Relaxed structures from a DFT study of an O vacancy holding one H in amorphous In-Ga-Zn oxide (In:Ga:Zn = 10:1:1)

They can include metastable forms and reference structures, such as a clean host or a free molecule. Learned potentials proposed many of the starting structures, and made any amorphous part.

A periodic cell (Ga6HIn60O104Zn6, charge +1), relaxed in r2SCAN:
177
Lattice="13.3122 0 0 0 13.3122 0 0 0 13.3122" pbc="T T T"
In 12.037 8.832 0.189
In 2.267 2.764 0.442
Zn 7.103 5.973 0.527
O 2.953 0.717 0.615
O 9.967 8.16 0.66
O 9.091 5.551 0.78
Zn 4.773 10.92 0.848
In 10.029 3.655 0.875
O 6.458 4.096 0.92
In 7.995 8.865 0.914
O 5.809 9.252 0.918
O 1.179 11.704 0.916
In 7.451 12.525 0.857
O 6.228 0.951 1.085
O 11.019 1.723 1.115
O 3.688 4.154 1.085
O 3.354 8.127 1.144
Zn 12.966 1.965 1.221
In 2.727 6.123 1.164
In 12.38 12.199 1.222
Ga 7.308 2.486 1.421
In 1.902 9.723 1.429
O 11.834 4.68 1.569
O 8.255 10.743 1.583
O 12.456 7.435 1.738
O 12.009 10.276 1.787
In 10.647 6.543 1.916
O 0.17 0.374 2.191
O 7.131 7.287 2.209
O 3.448 11.057 2.167
O 1.274 2.85 2.318
O 8.856 2.913 2.544
In 5.054 8.004 2.484
In 2.225 12.909 2.518
In 5.289 4.346 2.733
O 8.154 13.29 2.768
O 1.481 5.882 2.873
In 9.969 1.119 2.966
O 4.214 6.175 3.006
O 6.348 2.536 3.148
O 5.96 11.77 3.126
O 11.087 12.644 3.058
In 13.147 4.141 3.232
O 1.46 9.066 3.397
In 5.915 0.529 3.547
In 0.126 7.512 3.51
O 3.811 0.587 3.622
In 8.015 11.285 3.574
O 9.676 6.312 3.712
Ga 7.865 6.512 3.696
In 11.358 10.516 3.748
O 11.814 2.424 3.92
In 2.52 2.374 4.148
O 9.445 9.772 4.132
In 4.327 10.945 4.146
In 12.708 0.393 4.248
O 3.926 3.874 4.227
O 6.921 4.997 4.161
Ga 2.792 5.368 4.176
O 4.856 8.945 4.309
O 12.489 5.837 4.442
O 1.392 0.705 4.53
O 2.347 11.556 4.515
In 7.826 2.947 4.652
O 1.304 4.032 4.817
O 12.312 8.895 4.803
O 12.764 11.632 4.944
O 9.367 1.338 4.993
In 0.978 10.097 5.211
O 7.446 7.412 5.263
In 10.65 5.62 5.448
O 6.603 1.108 5.527
O 7.71 11.41 5.591
O 2.642 6.317 5.74
O 9.396 3.969 5.822
In 2.821 13.134 5.831
In 8.748 8.897 5.867
In 11.05 2.441 5.983
In 4.106 7.997 6.005
O 3.244 1.813 6.233
In 0.55 5.41 6.217
O 4.624 11.754 6.156
O 12.258 0.765 6.314
In 6.719 5.687 6.303
In 8.64 13.246 6.382
O 2.536 9.311 6.51
O 6.856 3.58 6.563
O 10.151 7.358 6.598
O 11.918 4.352 6.699
In 5.231 2.271 6.781
O 0.264 7.346 6.888
In 11.933 8.569 6.922
O 5.019 6.458 7.024
O 10.259 11.895 7.02
In 12.359 12.07 7.053
O 0.067 10.162 7.226
In 6.456 10.854 7.224
Zn 2.24 2.845 7.605
Zn 3.414 5.434 7.589
O 5.05 9.263 7.589
O 9.729 1.643 7.668
O 8.097 9.52 7.704
O 2.126 12.418 7.707
In 3.525 10.843 7.801
In 8.608 3.44 7.868
O 1.168 4.409 7.918
O 4.072 3.686 7.992
O 7.985 5.576 8.035
O 7.6 12.524 8.054
In 1.447 8.457 8.199
In 9.764 6.492 8.606
In 9.539 10.789 8.638
O 5.408 1.444 8.711
O 11.082 9.373 8.667
In 12.467 4.487 8.846
O 2.806 6.821 8.826
O 11.792 6.542 8.93
O 10.201 4.311 9.118
O 5.221 11.694 9.064
O 12.622 12.822 9.06
Ga 6.28 13.246 9.123
In 11.026 1.025 9.22
O 2.225 1.893 9.311
H 7.498 3.236 9.417
In 4.485 8.085 9.423
O 2.894 9.668 9.409
In 1.436 13.204 9.507
O 12.439 2.502 9.61
O 6.356 7.213 9.7
In 6.856 5.238 9.892
In 4.192 2.701 9.971
O 10.2 12.46 10.09
O 0.611 8.09 10.16
O 9.458 7.63 10.337
In 11.771 8.15 10.338
O 8.291 10.553 10.376
O 5.024 4.635 10.545
In 7.554 8.634 10.601
O 7.176 0.11 10.729
O 0.342 4.778 10.666
O 9.689 1.899 10.821
In 1.789 6.306 10.762
In 0.888 2.669 10.898
Ga 9.845 3.779 10.857
O 1.01 11.387 10.874
In 12.191 11.688 10.925
O 5.555 9.333 11.047
Ga 8.567 12.231 11.019
In 4.767 11.255 11.1
O 3.701 13.072 11.249
O 8.441 4.964 11.263
O 3.249 7.722 11.317
O 0.876 0.643 11.396
In 1.806 9.458 11.359
Zn 7.524 1.887 11.541
O 11.648 9.814 11.624
O 5.619 2.303 11.781
O 2.981 3.149 11.768
O 11.698 6.907 12.194
O 10.928 4.108 12.282
In 9.56 6.623 12.255
O 7.644 7.666 12.533
O 3.336 10.512 12.54
In 1.991 12.546 12.485
In 10.277 0.936 12.636
In 4.887 4.251 12.601
O 11.831 12.85 12.646
In 4.729 8.204 12.686
O 8.931 12.666 12.746
In 4.818 0.675 12.833
In 12.801 5.076 12.766
O 1.474 5.821 12.866
O 5.77 12.014 12.927
O 0.287 3.013 13.01
O 0.799 9.014 13.144
O 8.506 2.265 13.223
O 5.197 6.265 13.294

A periodic cell (Ga6HIn60O104Zn6, charge +1), relaxed in HSE06:
177
Lattice="13.3122 0 0 0 13.3122 0 0 0 13.3122" pbc="T T T"
In 12.029 8.84 0.199
In 2.266 2.777 0.436
Zn 7.108 5.961 0.52
O 2.943 0.738 0.598
O 9.963 8.161 0.679
O 9.103 5.544 0.765
Zn 4.775 10.885 0.841
In 7.459 12.521 0.849
In 10.036 3.648 0.872
O 6.442 4.089 0.915
In 7.992 8.847 0.937
O 5.795 9.21 0.922
O 1.193 11.712 0.904
O 6.24 0.941 1.069
O 11.022 1.719 1.11
O 3.667 4.184 1.056
O 3.341 8.104 1.148
Zn 12.97 1.97 1.238
In 2.684 6.123 1.165
In 12.399 12.21 1.238
Ga 7.311 2.482 1.41
In 1.909 9.724 1.424
O 11.831 4.68 1.575
O 8.176 10.722 1.613
O 12.429 7.455 1.754
O 11.977 10.302 1.782
In 10.643 6.534 1.906
O 0.204 0.365 2.212
O 7.128 7.265 2.217
O 3.448 11.05 2.164
O 1.25 2.869 2.309
O 8.859 2.902 2.526
In 5.045 7.985 2.485
In 2.237 12.904 2.491
In 5.275 4.334 2.721
O 8.184 13.287 2.725
O 1.475 5.913 2.88
In 9.966 1.125 2.976
O 4.218 6.163 2.991
O 6.348 2.539 3.115
O 11.11 12.67 3.065
In 13.134 4.152 3.237
O 5.936 11.819 3.163
O 1.417 9.095 3.385
In 5.857 0.562 3.546
In 0.109 7.526 3.508
O 3.756 0.625 3.572
In 8 11.332 3.585
O 9.678 6.295 3.703
Ga 7.864 6.463 3.688
In 11.36 10.524 3.748
O 11.807 2.42 3.927
In 4.316 10.952 4.147
In 2.483 2.377 4.156
O 3.889 3.867 4.178
O 6.909 4.969 4.175
Ga 2.786 5.376 4.168
O 9.443 9.837 4.181
In 12.709 0.39 4.255
O 4.827 8.948 4.293
O 12.487 5.847 4.447
O 2.348 11.585 4.509
O 1.359 0.742 4.618
In 7.783 2.923 4.675
O 1.291 4.054 4.803
O 12.303 8.897 4.804
O 12.76 11.625 4.945
O 9.333 1.333 5.004
In 0.985 10.117 5.205
O 7.48 7.371 5.258
In 10.647 5.594 5.439
O 6.509 1.199 5.481
O 7.687 11.552 5.571
O 2.65 6.322 5.732
O 9.386 3.955 5.823
In 8.795 8.826 5.847
In 2.804 13.145 5.849
In 11.037 2.437 5.976
In 4.112 8.017 6.009
O 3.252 1.814 6.236
In 0.547 5.414 6.212
O 4.608 11.756 6.152
O 12.201 0.739 6.302
In 6.739 5.68 6.321
In 8.724 13.231 6.429
O 2.54 9.319 6.509
O 6.861 3.592 6.607
O 10.183 7.325 6.602
O 11.91 4.342 6.687
In 5.219 2.292 6.804
O 0.269 7.336 6.92
In 11.957 8.563 6.908
O 5.035 6.472 6.982
O 10.277 11.868 7.063
In 12.359 12.064 7.052
O 0.067 10.166 7.208
In 6.474 10.891 7.181
Zn 2.24 2.843 7.618
Zn 3.435 5.457 7.577
O 5.068 9.291 7.582
O 8.119 9.565 7.611
O 9.751 1.637 7.681
O 2.15 12.42 7.727
In 3.546 10.85 7.81
In 8.62 3.432 7.882
O 1.149 4.404 7.896
O 4.057 3.698 8.001
O 7.571 12.555 8.036
O 8.003 5.579 8.056
In 1.468 8.455 8.196
In 9.791 6.468 8.622
In 9.565 10.729 8.644
O 5.4 1.457 8.726
O 11.089 9.316 8.653
In 12.48 4.468 8.837
O 2.826 6.834 8.83
O 11.799 6.505 8.972
O 10.214 4.288 9.122
O 5.215 11.703 9.089
O 12.627 12.812 9.059
Ga 6.267 13.253 9.126
In 11.049 1.022 9.233
O 2.233 1.886 9.322
H 7.559 3.205 9.445
In 4.488 8.108 9.431
O 2.897 9.665 9.4
In 1.423 13.208 9.501
O 12.471 2.493 9.591
O 6.353 7.229 9.7
In 6.887 5.268 9.907
In 4.194 2.712 9.975
O 10.22 12.434 10.088
O 0.621 8.099 10.153
O 9.448 7.621 10.329
In 11.786 8.133 10.342
O 8.297 10.537 10.35
O 5.089 4.6 10.545
In 7.55 8.631 10.628
O 7.199 0.108 10.713
O 0.362 4.774 10.657
O 9.762 1.879 10.837
In 1.775 6.321 10.761
In 0.901 2.668 10.895
Ga 9.857 3.761 10.862
O 1.007 11.386 10.886
In 12.196 11.684 10.945
Ga 8.581 12.222 10.994
O 5.552 9.326 11.063
In 4.769 11.246 11.116
O 8.468 4.97 11.254
O 3.235 7.723 11.315
O 3.7 13.043 11.287
O 0.879 0.643 11.382
In 1.802 9.461 11.364
Zn 7.494 1.872 11.553
O 11.665 9.799 11.614
O 5.589 2.282 11.801
O 2.978 3.176 11.756
O 11.691 6.908 12.199
O 10.935 4.109 12.288
In 9.568 6.63 12.253
O 7.679 7.683 12.538
O 3.346 10.475 12.538
In 1.98 12.558 12.475
In 4.885 4.251 12.593
In 10.272 0.913 12.652
In 12.799 5.064 12.744
In 4.703 8.192 12.688
O 8.925 12.649 12.729
O 11.828 12.831 12.666
In 4.81 0.659 12.851
O 1.442 5.847 12.863
O 5.769 12.005 12.938
O 0.301 3.01 13.001
O 8.509 2.265 13.204
O 5.231 6.262 13.234
O 0.789 9.039 13.151

A periodic cell (Ga6HIn60O104Zn6, charge +1), relaxed in r2SCAN:
177
Lattice="13.3122 0 0 0 13.3122 0 0 0 13.3122" pbc="T T T"
O 5.153 6.271 0.011
In 12.053 8.834 0.196
In 2.257 2.747 0.463
Zn 7.095 5.961 0.478
O 2.951 0.701 0.627
O 9.988 8.154 0.657
O 9.109 5.541 0.81
In 10.039 3.647 0.88
O 6.462 4.082 0.907
In 8.013 8.86 0.893
O 5.825 9.244 0.912
Zn 4.801 10.915 0.87
O 1.181 11.695 0.909
In 7.453 12.516 0.868
O 6.231 0.942 1.064
O 11.021 1.714 1.12
O 3.687 4.127 1.109
Zn 12.962 1.958 1.249
In 2.75 6.116 1.168
O 3.353 8.122 1.183
In 12.38 12.2 1.243
Ga 7.312 2.473 1.434
In 1.912 9.715 1.439
O 11.858 4.667 1.57
O 8.261 10.732 1.597
O 12.492 7.438 1.742
O 12.011 10.277 1.801
In 10.689 6.536 1.905
O 7.143 7.27 2.14
O 0.18 0.363 2.218
O 3.449 11.068 2.158
O 1.274 2.835 2.34
In 5.082 7.986 2.482
In 2.228 12.906 2.531
O 8.862 2.917 2.557
In 5.285 4.322 2.718
O 8.153 13.294 2.775
O 1.5 5.876 2.878
In 9.966 1.124 2.98
O 4.238 6.162 3.025
O 6.352 2.516 3.149
O 5.96 11.77 3.111
O 11.089 12.654 3.073
In 13.158 4.139 3.248
O 1.481 9.073 3.411
In 0.152 7.514 3.521
In 5.926 0.518 3.586
O 3.814 0.583 3.647
Ga 7.911 6.494 3.595
In 8.021 11.283 3.587
O 9.713 6.306 3.7
In 11.36 10.53 3.763
O 11.803 2.44 3.948
O 6.957 4.983 4.071
In 4.324 10.947 4.137
In 2.529 2.372 4.173
O 3.946 3.868 4.248
Ga 2.806 5.362 4.181
O 9.453 9.797 4.181
In 12.701 0.42 4.28
O 4.843 8.949 4.294
O 12.506 5.838 4.448
O 2.345 11.569 4.505
O 1.384 0.72 4.575
In 7.83 2.953 4.668
O 1.32 4.035 4.831
O 12.344 8.917 4.795
O 9.361 1.36 5.008
O 12.762 11.654 4.964
O 7.406 7.446 5.102
In 0.981 10.115 5.217
In 10.658 5.588 5.44
O 6.601 1.149 5.558
O 7.668 11.53 5.574
O 2.651 6.313 5.744
In 2.83 13.13 5.842
O 9.345 4.005 5.915
In 8.768 8.786 5.853
In 11.001 2.461 6.027
In 4.092 8.015 5.994
In 6.66 5.71 6.119
In 0.555 5.411 6.228
O 4.622 11.742 6.155
O 12.217 0.785 6.348
O 3.248 1.808 6.258
In 8.63 13.274 6.416
O 6.808 3.66 6.529
O 10.238 7.355 6.549
O 2.538 9.328 6.517
O 11.922 4.346 6.705
In 5.224 2.3 6.798
O 0.295 7.36 6.875
In 11.968 8.589 6.907
O 5.031 6.478 6.995
O 10.255 11.924 7.062
In 12.351 12.083 7.066
O 0.069 10.181 7.241
In 6.469 10.857 7.194
Zn 2.226 2.84 7.616
Zn 3.438 5.431 7.561
O 5.073 9.252 7.594
O 8.104 9.518 7.643
O 9.655 1.662 7.707
O 2.142 12.407 7.718
O 7.94 6.23 7.78
In 3.544 10.833 7.821
O 1.153 4.397 7.928
In 8.451 3.415 7.999
O 4.055 3.686 8.012
O 7.593 12.506 8.08
In 1.474 8.442 8.209
H 7.295 6.781 8.356
In 9.847 6.53 8.579
In 9.534 10.76 8.633
O 5.46 1.482 8.739
O 11.052 9.309 8.659
O 2.831 6.803 8.808
In 12.467 4.473 8.853
O 11.859 6.53 8.94
O 10.136 4.387 9.108
O 5.21 11.699 9.083
O 12.62 12.819 9.076
Ga 6.278 13.243 9.14
In 10.991 1.004 9.22
O 2.211 1.877 9.32
In 4.533 8.019 9.411
O 2.921 9.64 9.416
In 1.441 13.181 9.511
O 12.38 2.506 9.637
O 6.448 7.061 9.612
In 6.834 4.951 9.88
In 4.165 2.696 9.989
O 10.196 12.44 10.108
O 0.637 8.067 10.165
O 9.493 7.583 10.356
In 11.802 8.138 10.355
O 8.296 10.496 10.377
O 4.928 4.654 10.587
In 7.578 8.547 10.61
O 7.176 0.077 10.75
O 0.357 4.753 10.673
O 9.66 1.907 10.823
In 1.819 6.266 10.754
In 0.866 2.648 10.911
Ga 9.831 3.787 10.858
O 1.032 11.37 10.89
In 12.204 11.69 10.939
O 5.587 9.243 10.99
Ga 8.561 12.181 11.026
In 4.789 11.194 11.102
O 8.401 4.907 11.339
O 3.27 7.674 11.293
O 3.683 13.004 11.281
O 0.841 0.623 11.388
In 1.828 9.431 11.357
Zn 7.521 1.833 11.605
O 11.669 9.81 11.623
O 5.619 2.291 11.772
O 2.963 3.083 11.795
O 11.727 6.901 12.209
O 10.927 4.133 12.276
In 9.588 6.572 12.267
O 7.665 7.621 12.537
O 3.426 10.366 12.541
In 1.964 12.564 12.496
In 10.274 0.918 12.638
In 4.869 4.242 12.626
In 4.682 8.228 12.701
O 8.931 12.643 12.748
O 11.833 12.841 12.663
In 4.813 0.653 12.828
In 12.822 5.067 12.774
O 1.504 5.791 12.868
O 5.782 11.989 12.918
O 0.278 2.993 13.024
O 0.817 9.01 13.146
O 8.522 2.233 13.253

A periodic cell (Ga6HIn60O104Zn6, charge +1), relaxed in HSE06:
177
Lattice="13.3122 0 0 0 13.3122 0 0 0 13.3122" pbc="T T T"
In 12.046 8.845 0.201
In 2.252 2.765 0.457
Zn 7.1 5.951 0.474
O 2.938 0.724 0.606
O 9.985 8.158 0.672
O 9.125 5.533 0.795
In 10.047 3.639 0.883
O 6.45 4.07 0.914
In 8.009 8.841 0.91
O 5.815 9.196 0.913
Zn 4.811 10.869 0.856
O 1.202 11.703 0.878
In 7.467 12.516 0.863
O 6.245 0.929 1.051
O 11.034 1.708 1.123
O 3.668 4.15 1.083
In 2.715 6.112 1.165
O 3.342 8.096 1.185
Zn 12.972 1.96 1.286
In 12.41 12.217 1.264
Ga 7.315 2.462 1.434
In 1.921 9.709 1.425
O 11.856 4.67 1.577
O 8.173 10.709 1.625
O 12.465 7.465 1.756
O 11.989 10.306 1.79
In 10.687 6.531 1.892
O 7.143 7.249 2.143
O 3.456 11.053 2.147
O 0.243 0.345 2.267
O 1.246 2.852 2.334
O 8.864 2.902 2.546
In 5.074 7.963 2.479
In 2.266 12.887 2.469
In 5.274 4.309 2.714
O 8.188 13.281 2.74
O 1.494 5.909 2.878
In 9.968 1.125 2.993
O 4.243 6.149 3.009
O 6.349 2.509 3.134
O 11.124 12.682 3.072
O 5.929 11.824 3.169
In 13.143 4.154 3.257
O 1.444 9.11 3.393
In 0.143 7.532 3.513
In 5.86 0.548 3.613
O 3.741 0.622 3.602
Ga 7.914 6.457 3.585
In 8.004 11.321 3.597
O 9.717 6.285 3.685
In 11.364 10.537 3.756
O 11.798 2.435 3.954
O 6.949 4.966 4.082
In 4.301 10.948 4.142
In 2.485 2.373 4.189
O 3.902 3.858 4.194
Ga 2.798 5.37 4.169
O 9.457 9.858 4.219
In 12.709 0.419 4.302
O 4.807 8.95 4.274
O 12.507 5.855 4.451
O 2.334 11.62 4.484
In 7.802 2.937 4.685
O 1.318 0.817 4.779
O 1.308 4.067 4.813
O 12.348 8.926 4.791
O 9.329 1.356 5.018
O 12.75 11.651 4.966
O 7.437 7.427 5.085
In 0.983 10.144 5.207
In 10.659 5.577 5.429
O 6.539 1.207 5.536
O 7.652 11.614 5.562
O 2.655 6.322 5.73
In 8.8 8.748 5.834
O 9.347 3.998 5.904
In 2.809 13.147 5.867
In 10.982 2.463 6.018
In 4.089 8.032 5.991
In 6.686 5.716 6.127
In 0.555 5.418 6.224
O 4.599 11.739 6.152
O 12.12 0.753 6.345
O 3.293 1.809 6.265
O 10.271 7.343 6.539
O 2.537 9.341 6.509
In 8.681 13.262 6.452
O 6.819 3.677 6.55
O 11.916 4.343 6.691
In 5.234 2.32 6.835
O 5.042 6.492 6.945
O 0.3 7.353 6.905
In 11.991 8.586 6.893
O 10.246 11.897 7.102
In 12.324 12.072 7.063
O 0.062 10.192 7.219
In 6.48 10.88 7.16
Zn 3.461 5.449 7.549
Zn 2.241 2.836 7.622
O 5.082 9.274 7.587
O 8.119 9.552 7.572
O 9.653 1.663 7.726
O 2.169 12.406 7.74
O 7.973 6.287 7.758
In 3.561 10.836 7.833
O 1.141 4.387 7.902
In 8.463 3.418 8.013
O 4.053 3.699 8.03
O 7.553 12.527 8.058
In 1.496 8.438 8.204
H 7.326 6.799 8.347
In 9.869 6.515 8.586
O 11.063 9.266 8.646
In 9.551 10.702 8.641
O 5.459 1.493 8.767
In 12.479 4.459 8.838
O 2.851 6.815 8.804
O 11.863 6.504 8.968
O 10.155 4.376 9.116
O 5.196 11.706 9.116
O 12.615 12.808 9.069
In 11.005 1.007 9.227
Ga 6.264 13.243 9.151
O 2.219 1.87 9.326
In 4.54 8.027 9.414
O 2.92 9.632 9.406
In 1.411 13.19 9.488
O 12.41 2.499 9.609
O 6.452 7.056 9.607
In 6.865 4.952 9.883
In 4.166 2.705 10.001
O 10.217 12.421 10.11
O 0.644 8.076 10.157
O 9.488 7.575 10.346
In 11.813 8.122 10.356
O 8.306 10.479 10.362
O 4.985 4.616 10.603
In 7.576 8.531 10.621
O 7.204 0.071 10.737
O 0.372 4.752 10.663
O 9.726 1.892 10.841
In 1.799 6.282 10.756
In 0.877 2.654 10.903
Ga 9.85 3.775 10.867
O 1.029 11.373 10.897
O 5.591 9.225 10.988
In 12.205 11.687 10.955
Ga 8.581 12.169 11.011
In 4.795 11.176 11.12
O 8.43 4.908 11.336
O 3.259 7.663 11.284
O 3.681 12.963 11.333
O 0.824 0.629 11.355
In 1.828 9.435 11.356
Zn 7.493 1.801 11.639
O 11.685 9.796 11.613
O 5.591 2.261 11.801
O 2.95 3.1 11.783
O 11.716 6.896 12.212
O 10.941 4.116 12.289
In 9.592 6.577 12.262
O 7.696 7.632 12.539
O 3.462 10.289 12.535
In 1.933 12.6 12.472
In 4.874 4.237 12.629
In 10.281 0.902 12.655
In 4.661 8.21 12.695
O 8.934 12.631 12.739
O 11.84 12.825 12.685
In 4.806 0.629 12.85
In 12.817 5.05 12.758
O 1.471 5.809 12.868
O 5.788 11.976 12.928
O 0.288 2.982 13.02
O 0.809 9.033 13.144
O 8.529 2.226 13.248
O 5.179 6.264 13.283
